Relaxed crystal structures

NH3BH3 (Cmc21), relaxed in r2SCAN+rVV10:
{"group": "Cmc2_1", "cell": {"a": 5.98, "b": 6.584, "c": 6.027}, "sites": [["N", "4a", 0, 0.2166, 0], ["H", "4a", 0, 0.2391, 0.3801], ["H", "4a", 0, 0.3065, 0.8618], ["H", "8b", 0.1378, 0.1259, 0.9887], ["H", "8b", 0.1671, 0.4569, 0.2155], ["B", "4a", 0, 0.3506, 0.2189]]}

H5BNCl (Cmc21), relaxed in r2SCAN+rVV10:
{"group": "Cmc2_1", "cell": {"a": 6.577, "b": 5.841, "c": 8.111}, "sites": [["N", "4a", 0, 0.0982, 0], ["H", "4a", 0, 0.2152, 0.0938], ["H", "8b", 0.1256, 0.131, 0.9295], ["H", "8b", 0.1539, 0.1811, 0.6504], ["B", "4a", 0, 0.1505, 0.5736], ["Cl", "4a", 0, 0.357, 0.3897]]}

Hf2BN (Cmcm), relaxed in r2SCAN+rVV10:
{"group": "Cmcm", "cell": {"a": 3.328, "b": 18.46, "c": 3.174}, "sites": [["Hf", "4c", 0, 0.0722, 0.25], ["Hf", "4c", 0, 0.3085, 0.25], ["B", "4c", 0, 0.4745, 0.25], ["N", "4c", 0, 0.1908, 0.25]]}
